Relaxed structures from a DFT study of interstitial Cl at the 1/2⟨110⟩ 60° dislocation in Rh (Fm-3m)

They can include metastable forms and reference structures, such as a clean host or a free molecule. Learned potentials proposed many of the starting structures, and made any amorphous part.

The defect in the dipole's cell (ClRh630), relaxed in PBEsol with the first 408 atoms held:
631
Lattice="40.6923 0 -0.6684 1.2043 26.2167 0.6924 0 0 8.0214" pbc="T T T"
Rh 39.639 9.877 -0.299
Rh 38.204 7.618 -0.202
Rh 35.098 9.699 -0.171
Rh 36.579 11.949 -0.233
Rh 33.527 14.043 -0.163
Rh 33.828 0.95 -0.06
Rh 30.61 3.037 -0.112
Rh 35.337 3.162 -0.056
Rh 27.461 5.187 -0.125
Rh 32.133 5.243 -0.098
Rh 36.815 5.379 -0.078
Rh 24.398 7.395 -0.107
Rh 29.011 7.377 -0.102
Rh 19.806 7.525 -0.113
Rh 33.62 7.463 -0.122
Rh 25.966 9.565 -0.075
Rh 30.534 9.587 -0.102
Rh 21.406 9.667 -0.066
Rh 32.038 11.811 -0.119
Rh 38.6 1.124 0.007
Rh 40.088 3.338 0.003
Rh 2.021 7.829 0.24
Rh 0.868 5.543 0.703
Rh 35.343 20.712 0.672
Rh 36.815 22.917 0.705
Rh 38.303 25.131 0.701
Rh 2.701 1.299 0.774
Rh 40.088 20.876 0.786
Rh 41.566 23.092 0.764
Rh 7.524 1.367 0.937
Rh 4.237 3.482 0.891
Rh 40.325 14.306 0.942
Rh 38.699 18.637 0.91
Rh 12.33 1.321 1.006
Rh 9.119 3.534 1.036
Rh 40.47 7.722 1.049
Rh 38.845 12.043 1.031
Rh 37.264 16.377 1.008
Rh 13.991 3.427 1.091
Rh 5.761 5.64 1.101
Rh 37.373 9.78 1.11
Rh 35.793 14.118 1.095
Rh 29.797 5.202 1.227
Rh 34.471 5.305 1.249
Rh 15.682 5.508 1.171
Rh 10.679 5.668 1.161
Rh 22.096 7.448 1.227
Rh 26.704 7.371 1.234
Rh 31.317 7.41 1.23
Rh 35.918 7.533 1.186
Rh 17.535 7.624 1.223
Rh 13.092 7.872 1.235
Rh 32.817 9.634 1.207
Rh 34.31 11.87 1.167
Rh 36.211 1.033 1.312
Rh 32.972 3.09 1.255
Rh 37.709 3.246 1.306
Rh 39.172 5.462 1.281
Rh 8.712 7.89 1.279
Rh 23.683 9.601 1.267
Rh 28.251 9.561 1.252
Rh 19.139 9.757 1.275
Rh 14.644 9.988 1.295
Rh 10.167 10.113 1.344
Rh 29.769 11.771 1.255
Rh 16.198 12.118 1.341
Rh 4.257 7.856 1.431
Rh 5.706 10.07 1.444
Rh 7.198 12.293 1.428
Rh 11.697 12.292 1.371
Rh 13.247 14.443 1.402
Rh 8.709 14.504 1.432
Rh 2.382 25.305 1.436
Rh 2.685 12.212 1.54
Rh 4.172 14.444 1.496
Rh 1.112 16.556 1.548
Rh 5.676 16.668 1.478
Rh 10.244 16.691 1.451
Rh 2.59 18.792 1.498
Rh 7.199 18.879 1.478
Rh 11.812 18.861 1.483
Rh 4.077 21.012 1.474
Rh 8.749 21.069 1.501
Rh 5.6 23.218 1.488
Rh 7.151 25.407 1.544
Rh 1.209 9.975 1.613
Rh 10.326 23.24 1.551
Rh 11.919 25.398 1.622
Rh 35.906 25.035 1.999
Rh 0.304 1.219 2.051
Rh 1.797 3.434 2.077
Rh 37.731 20.793 2.1
Rh 39.194 23.009 2.075
Rh 40.692 25.222 2.07
Rh 5.11 1.342 2.204
Rh 40.986 18.722 2.196
Rh 9.931 1.367 2.315
Rh 6.673 3.512 2.323
Rh 3.327 5.594 2.303
Rh 41.111 12.137 2.288
Rh 39.531 16.474 2.272
Rh 36.434 18.532 2.334
Rh 11.568 3.517 2.406
Rh 39.639 9.877 2.374
Rh 36.579 11.949 2.441
Rh 38.059 14.212 2.351
Rh 35.003 16.28 2.438
Rh 27.461 5.187 2.549
Rh 18.073 5.403 2.511
Rh 13.223 5.612 2.504
Rh 8.193 5.663 2.482
Rh 38.204 7.618 2.472
Rh 35.098 9.699 2.502
Rh 33.527 14.043 2.511
Rh 33.828 0.95 2.613
Rh 30.61 3.037 2.562
Rh 35.337 3.162 2.617
Rh 32.133 5.243 2.576
Rh 36.815 5.379 2.596
Rh 24.398 7.395 2.567
Rh 29.011 7.377 2.572
Rh 19.806 7.525 2.561
Rh 33.62 7.463 2.552
Rh 15.296 7.746 2.563
Rh 10.905 7.923 2.589
Rh 25.966 9.565 2.599
Rh 30.534 9.587 2.572
Rh 21.406 9.667 2.608
Rh 16.886 9.868 2.619
Rh 32.038 11.811 2.554
Rh 38.6 1.124 2.681
Rh 40.088 3.338 2.677
Rh 6.492 7.859 2.666
Rh 7.936 10.096 2.723
Rh 12.404 10.082 2.652
Rh 18.446 12.002 2.666
Rh 13.949 12.223 2.691
Rh 9.446 12.31 2.731
Rh 15.511 14.36 2.73
Rh 4.946 12.263 2.812
Rh 6.442 14.485 2.795
Rh 10.978 14.492 2.751
Rh 3.393 16.621 2.843
Rh 7.96 16.694 2.798
Rh 12.528 16.655 2.783
Rh 4.893 18.845 2.82
Rh 9.506 18.885 2.816
Rh 1.739 20.95 2.801
Rh 6.413 21.054 2.822
Rh 3.238 23.165 2.794
Rh 4.764 25.371 2.82
Rh 2.021 7.829 2.913
Rh 3.464 10.04 2.855
Rh 1.901 14.385 2.884
Rh 11.086 21.055 2.852
Rh 7.963 23.243 2.859
Rh 12.687 23.206 2.908
Rh 9.538 25.418 2.928
Rh 35.343 20.712 3.346
Rh 2.701 1.299 3.447
Rh 0.868 5.543 3.376
Rh 36.815 22.917 3.379
Rh 41.566 23.092 3.438
Rh 38.303 25.131 3.375
Rh 40.088 20.876 3.459
Rh 7.524 1.367 3.611
Rh 4.237 3.482 3.565
Rh 40.325 14.306 3.616
Rh 38.699 18.637 3.584
Rh 12.33 1.321 3.679
Rh 9.119 3.534 3.71
Rh 40.47 7.722 3.722
Rh 38.845 12.043 3.705
Rh 37.264 16.377 3.682
Rh 13.991 3.427 3.765
Rh 15.682 5.508 3.845
Rh 5.761 5.64 3.775
Rh 10.679 5.668 3.835
Rh 37.373 9.78 3.784
Rh 34.31 11.87 3.84
Rh 35.793 14.118 3.769
Rh 32.972 3.09 3.929
Rh 29.797 5.202 3.901
Rh 34.471 5.305 3.923
Rh 22.096 7.448 3.901
Rh 26.704 7.371 3.908
Rh 31.317 7.41 3.904
Rh 35.918 7.533 3.86
Rh 17.535 7.624 3.897
Rh 13.092 7.872 3.909
Rh 23.683 9.601 3.941
Rh 28.251 9.561 3.926
Rh 32.817 9.634 3.881
Rh 19.139 9.757 3.949
Rh 29.769 11.771 3.929
Rh 36.211 1.033 3.985
Rh 37.709 3.246 3.98
Rh 39.172 5.462 3.955
Rh 8.712 7.89 3.953
Rh 14.644 9.988 3.969
Rh 10.167 10.113 4.018
Rh 16.198 12.118 4.015
Rh 11.697 12.292 4.044
Rh 4.257 7.856 4.105
Rh 5.706 10.07 4.117
Rh 7.198 12.293 4.102
Rh 13.247 14.443 4.076
Rh 8.709 14.504 4.106
Rh 10.244 16.691 4.125
Rh 4.077 21.012 4.148
Rh 2.382 25.305 4.11
Rh 2.685 12.212 4.213
Rh 4.172 14.444 4.17
Rh 1.112 16.556 4.222
Rh 5.676 16.668 4.152
Rh 2.59 18.792 4.172
Rh 7.199 18.879 4.152
Rh 11.812 18.861 4.156
Rh 8.749 21.069 4.175
Rh 5.6 23.218 4.161
Rh 10.326 23.24 4.225
Rh 7.151 25.407 4.217
Rh 1.209 9.975 4.286
Rh 11.919 25.398 4.295
Rh 0.304 1.219 4.725
Rh 39.194 23.009 4.749
Rh 35.906 25.035 4.672
Rh 40.692 25.222 4.744
Rh 1.797 3.434 4.751
Rh 37.731 20.793 4.774
Rh 5.11 1.342 4.877
Rh 39.531 16.474 4.946
Rh 40.986 18.722 4.87
Rh 9.931 1.367 4.989
Rh 6.672 3.512 4.996
Rh 3.327 5.594 4.977
Rh 39.639 9.877 5.048
Rh 41.111 12.137 4.962
Rh 38.059 14.212 5.025
Rh 36.434 18.532 5.008
Rh 11.568 3.517 5.079
Rh 38.204 7.618 5.146
Rh 36.579 11.949 5.114
Rh 35.003 16.28 5.112
Rh 30.61 3.037 5.236
Rh 27.461 5.187 5.223
Rh 32.133 5.243 5.25
Rh 18.073 5.403 5.184
Rh 13.223 5.612 5.177
Rh 8.193 5.663 5.156
Rh 24.398 7.395 5.241
Rh 29.011 7.377 5.246
Rh 19.806 7.525 5.234
Rh 33.62 7.463 5.226
Rh 15.296 7.746 5.237
Rh 30.534 9.587 5.246
Rh 35.098 9.699 5.176
Rh 32.038 11.811 5.228
Rh 33.527 14.043 5.185
Rh 33.828 0.95 5.287
Rh 35.337 3.162 5.291
Rh 40.088 3.338 5.35
Rh 36.815 5.379 5.27
Rh 6.492 7.859 5.34
Rh 10.905 7.923 5.263
Rh 25.966 9.565 5.272
Rh 21.406 9.667 5.282
Rh 16.886 9.868 5.293
Rh 12.404 10.082 5.325
Rh 18.446 12.002 5.34
Rh 38.6 1.124 5.354
Rh 7.936 10.096 5.397
Rh 13.949 12.223 5.365
Rh 9.446 12.31 5.404
Rh 15.511 14.36 5.403
Rh 10.978 14.492 5.425
Rh 3.464 10.04 5.529
Rh 4.946 12.263 5.486
Rh 6.442 14.485 5.469
Rh 3.393 16.621 5.517
Rh 7.96 16.694 5.472
Rh 12.528 16.655 5.456
Rh 4.893 18.845 5.494
Rh 9.506 18.885 5.49
Rh 1.739 20.95 5.475
Rh 6.413 21.054 5.496
Rh 11.086 21.055 5.526
Rh 3.238 23.165 5.468
Rh 7.963 23.243 5.533
Rh 4.764 25.371 5.494
Rh 2.021 7.829 5.587
Rh 1.901 14.385 5.557
Rh 12.687 23.206 5.582
Rh 9.538 25.418 5.602
Rh 0.868 5.543 6.05
Rh 35.343 20.712 6.02
Rh 38.303 25.131 6.049
Rh 2.701 1.299 6.121
Rh 40.088 20.876 6.133
Rh 36.815 22.917 6.052
Rh 41.566 23.092 6.112
Rh 4.237 3.482 6.239
Rh 7.524 1.367 6.284
Rh 40.325 14.306 6.29
Rh 38.699 18.637 6.258
Rh 12.33 1.321 6.353
Rh 13.991 3.427 6.438
Rh 9.119 3.534 6.383
Rh 5.761 5.64 6.449
Rh 40.47 7.722 6.396
Rh 38.845 12.043 6.378
Rh 35.793 14.118 6.442
Rh 37.264 16.377 6.356
Rh 15.682 5.508 6.518
Rh 10.679 5.668 6.509
Rh 35.918 7.533 6.533
Rh 37.373 9.78 6.457
Rh 34.31 11.87 6.514
Rh 32.972 3.09 6.603
Rh 29.797 5.202 6.575
Rh 34.471 5.305 6.596
Rh 39.172 5.462 6.629
Rh 22.096 7.448 6.574
Rh 26.704 7.371 6.581
Rh 31.317 7.41 6.577
Rh 17.535 7.624 6.571
Rh 8.712 7.89 6.627
Rh 13.092 7.872 6.583
Rh 23.683 9.601 6.614
Rh 28.251 9.561 6.599
Rh 32.817 9.634 6.554
Rh 19.139 9.757 6.622
Rh 14.644 9.988 6.643
Rh 29.769 11.771 6.602
Rh 36.211 1.033 6.659
Rh 37.709 3.246 6.654
Rh 10.167 10.113 6.691
Rh 16.198 12.118 6.689
Rh 11.697 12.292 6.718
Rh 4.257 7.856 6.778
Rh 5.706 10.071 6.791
Rh 7.198 12.293 6.775
Rh 4.172 14.444 6.843
Rh 13.247 14.443 6.75
Rh 8.709 14.504 6.78
Rh 5.676 16.668 6.826
Rh 10.244 16.691 6.799
Rh 2.59 18.792 6.846
Rh 7.199 18.879 6.826
Rh 11.812 18.861 6.83
Rh 4.077 21.012 6.821
Rh 8.749 21.069 6.848
Rh 5.6 23.218 6.835
Rh 2.382 25.305 6.784
Rh 2.685 12.212 6.887
Rh 1.112 16.556 6.895
Rh 10.326 23.24 6.898
Rh 7.151 25.407 6.891
Rh 1.209 9.975 6.96
Rh 11.919 25.398 6.969
Rh 35.906 25.035 7.346
Rh 0.304 1.219 7.398
Rh 1.797 3.434 7.424
Rh 37.731 20.793 7.447
Rh 39.194 23.009 7.422
Rh 40.692 25.222 7.417
Rh 40.986 18.722 7.544
Rh 5.11 1.342 7.551
Rh 41.111 12.137 7.635
Rh 39.531 16.474 7.62
Rh 9.931 1.367 7.662
Rh 6.672 3.512 7.67
Rh 3.327 5.594 7.651
Rh 38.059 14.212 7.698
Rh 36.434 18.532 7.681
Rh 11.568 3.517 7.753
Rh 8.193 5.663 7.829
Rh 35.003 16.28 7.785
Rh 18.073 5.403 7.858
Rh 13.223 5.612 7.851
Rh 15.296 7.746 7.911
Rh 10.905 7.924 7.936
Rh 6.492 7.859 8.014
Rh 16.886 9.868 7.967
Rh 12.404 10.082 7.999
Rh 18.446 12.002 8.014
Rh 13.949 12.223 8.038
Rh 7.936 10.096 8.07
Rh 9.446 12.31 8.078
Rh 15.511 14.36 8.078
Rh 6.442 14.485 8.143
Rh 10.978 14.492 8.1
Rh 7.96 16.694 8.146
Rh 12.528 16.655 8.131
Rh 1.739 20.95 8.149
Rh 3.238 23.165 8.142
Rh 3.464 10.04 8.202
Rh 4.946 12.263 8.16
Rh 1.901 14.385 8.232
Rh 3.393 16.621 8.191
Rh 4.893 18.845 8.168
Rh 9.506 18.885 8.164
Rh 6.413 21.054 8.171
Rh 11.086 21.055 8.2
Rh 7.963 23.243 8.207
Rh 4.764 25.371 8.168
Rh 12.687 23.206 8.256
Rh 9.538 25.418 8.276
Rh 19.517 1.012 -0.277
Rh 24.301 0.851 -0.225
Rh 29.076 0.86 -0.151
Rh 25.888 3.015 -0.165
Rh 21.157 3.112 -0.204
Rh 22.784 5.241 -0.146
Rh 27.502 11.748 -0.057
Rh 29.014 13.955 -0.054
Rh 22.964 11.809 -0.027
Rh 24.513 13.952 0.002
Rh 26.043 16.134 0.024
Rh 23.122 18.344 0.133
Rh 27.505 18.378 0.085
Rh 25.72 20.561 0.231
Rh 20.337 20.749 0.247
Rh 30.535 20.616 0.32
Rh 22.177 22.828 0.317
Rh 27.2 22.731 0.385
Rh 23.88 24.932 0.395
Rh 32.032 22.783 0.521
Rh 28.736 24.906 0.475
Rh 33.53 24.966 0.61
Rh 17.124 1.125 1.044
Rh 26.684 0.838 1.141
Rh 21.916 0.908 1.083
Rh 18.779 3.21 1.117
Rh 34.195 18.423 1.125
Rh 31.458 0.894 1.235
Rh 23.524 3.043 1.152
Rh 28.248 3.015 1.198
Rh 25.124 5.2 1.201
Rh 20.437 5.312 1.181
Rh 31.267 13.985 1.234
Rh 32.75 16.207 1.188
Rh 25.234 11.759 1.297
Rh 20.699 11.893 1.319
Rh 26.763 13.946 1.316
Rh 28.272 16.156 1.316
Rh 22.259 14.026 1.357
Rh 17.762 14.253 1.383
Rh 23.806 16.152 1.395
Rh 19.316 16.385 1.428
Rh 14.799 16.585 1.442
Rh 29.733 18.377 1.361
Rh 25.298 18.324 1.451
Rh 20.904 18.515 1.481
Rh 16.379 18.727 1.49
Rh 22.972 20.627 1.55
Rh 18.021 20.85 1.549
Rh 13.4 21.012 1.528
Rh 28.141 20.592 1.59
Rh 19.766 22.952 1.614
Rh 15.032 23.147 1.588
Rh 24.652 22.683 1.663
Rh 21.464 25.035 1.694
Rh 16.674 25.256 1.66
Rh 32.948 20.661 1.8
Rh 29.621 22.76 1.764
Rh 26.306 24.875 1.77
Rh 31.139 24.926 1.87
Rh 34.44 22.832 1.977
Rh 24.299 0.849 2.445
Rh 19.516 1.013 2.398
Rh 14.728 1.232 2.365
Rh 16.391 3.317 2.443
Rh 29.077 0.86 2.522
Rh 25.887 3.015 2.509
Rh 21.157 3.112 2.47
Rh 22.784 5.241 2.528
Rh 27.502 11.749 2.616
Rh 22.964 11.809 2.646
Rh 29.014 13.956 2.615
Rh 30.508 16.171 2.595
Rh 31.965 18.381 2.592
Rh 24.512 13.953 2.678
Rh 20.008 14.137 2.708
Rh 26.043 16.135 2.698
Rh 21.557 16.255 2.75
Rh 17.063 16.494 2.774
Rh 23.114 18.347 2.799
Rh 27.506 18.372 2.758
Rh 18.648 18.624 2.82
Rh 14.099 18.805 2.824
Rh 25.692 20.561 2.86
Rh 20.364 20.744 2.86
Rh 15.717 20.944 2.876
Rh 22.179 22.828 2.942
Rh 17.395 23.061 2.939
Rh 30.551 20.611 2.979
Rh 27.232 22.717 3.046
Rh 19.062 25.151 3.011
Rh 14.294 25.343 2.981
Rh 23.87 24.928 3.064
Rh 28.742 24.905 3.142
Rh 32.034 22.784 3.191
Rh 33.532 24.967 3.283
Rh 17.123 1.125 3.719
Rh 26.692 0.848 3.811
Rh 21.91 0.909 3.755
Rh 23.524 3.043 3.825
Rh 18.781 3.208 3.792
Rh 34.193 18.425 3.8
Rh 31.461 0.896 3.909
Rh 28.253 3.021 3.871
Rh 25.123 5.2 3.875
Rh 20.437 5.312 3.856
Rh 31.267 13.986 3.907
Rh 32.749 16.208 3.862
Rh 25.234 11.759 3.971
Rh 20.699 11.894 3.993
Rh 26.764 13.94 3.989
Rh 22.258 14.025 4.031
Rh 28.274 16.145 3.987
Rh 29.746 18.365 4.024
Rh 17.759 14.246 4.056
Rh 23.804 16.161 4.066
Rh 19.312 16.381 4.099
Rh 14.8 16.585 4.115
Rh 25.3 18.336 4.129
Rh 22.606 20.525 4.143
Rh 20.884 18.502 4.154
Rh 16.381 18.726 4.162
Rh 28.219 20.573 4.243
Rh 18.047 20.851 4.207
Rh 13.405 21.012 4.203
Rh 24.845 22.815 4.235
Rh 19.768 22.952 4.278
Rh 15.035 23.147 4.262
Rh 16.675 25.256 4.335
Rh 29.638 22.764 4.436
Rh 21.464 25.032 4.361
Rh 32.931 20.661 4.472
Rh 26.36 24.911 4.451
Rh 31.147 24.932 4.543
Rh 34.434 22.83 4.651
Rh 14.727 1.233 5.038
Rh 24.3 0.854 5.12
Rh 19.517 1.011 5.072
Rh 21.159 3.109 5.144
Rh 16.39 3.317 5.117
Rh 29.083 0.866 5.196
Rh 25.889 3.016 5.182
Rh 22.784 5.24 5.202
Rh 27.502 11.747 5.29
Rh 22.963 11.809 5.32
Rh 29.014 13.956 5.291
Rh 30.506 16.171 5.273
Rh 31.965 18.381 5.27
Rh 24.511 13.957 5.35
Rh 20.007 14.136 5.382
Rh 26.043 16.127 5.369
Rh 21.55 16.244 5.425
Rh 17.061 16.491 5.447
Rh 27.542 18.318 5.419
Rh 23.102 18.331 5.482
Rh 18.638 18.617 5.498
Rh 14.102 18.805 5.497
Rh 26.021 20.442 5.546
Rh 15.735 20.944 5.548
Rh 20.301 20.727 5.553
Cl 24.036 21.335 5.644
Rh 22.082 22.855 5.64
Rh 17.394 23.061 5.612
Rh 30.54 20.612 5.663
Rh 27.272 22.76 5.736
Rh 23.879 24.942 5.739
Rh 19.06 25.149 5.686
Rh 14.293 25.344 5.654
Rh 28.761 24.921 5.819
Rh 32.027 22.785 5.866
Rh 33.529 24.967 5.958
Rh 21.908 0.91 6.433
Rh 17.124 1.124 6.391
Rh 26.693 0.848 6.492
Rh 23.525 3.042 6.499
Rh 28.253 3.021 6.546
Rh 18.781 3.207 6.466
Rh 25.123 5.199 6.549
Rh 20.436 5.312 6.529
Rh 32.749 16.208 6.536
Rh 34.192 18.425 6.475
Rh 31.461 0.895 6.584
Rh 25.234 11.759 6.644
Rh 31.267 13.986 6.582
Rh 20.699 11.893 6.667
Rh 26.764 13.94 6.663
Rh 22.258 14.022 6.705
Rh 17.758 14.244 6.73
Rh 28.274 16.143 6.67
Rh 23.805 16.156 6.742
Rh 29.741 18.374 6.714
Rh 19.309 16.377 6.778
Rh 14.799 16.585 6.79
Rh 25.305 18.324 6.795
Rh 20.874 18.492 6.835
Rh 16.379 18.726 6.838
Rh 18.044 20.852 6.9
Rh 13.407 21.012 6.875
Rh 15.036 23.147 6.936
Rh 22.53 20.518 6.984
Rh 28.201 20.594 6.958
Rh 19.767 22.952 6.966
Rh 21.467 25.029 7.047
Rh 16.674 25.256 7.008
Rh 32.927 20.661 7.146
Rh 24.811 22.825 7.123
Rh 29.634 22.77 7.122
Rh 26.355 24.915 7.114
Rh 31.143 24.931 7.22
Rh 34.435 22.83 7.324
Rh 14.728 1.233 7.712
Rh 16.39 3.317 7.79
Rh 30.508 16.171 7.946
Rh 31.964 18.382 7.946
Rh 20.008 14.136 8.055
Rh 21.558 16.252 8.1
Rh 17.062 16.494 8.121
Rh 18.644 18.624 8.179
Rh 14.099 18.805 8.171
Rh 15.72 20.944 8.222
Rh 17.397 23.061 8.286
Rh 14.294 25.344 8.328
Rh 19.062 25.152 8.362
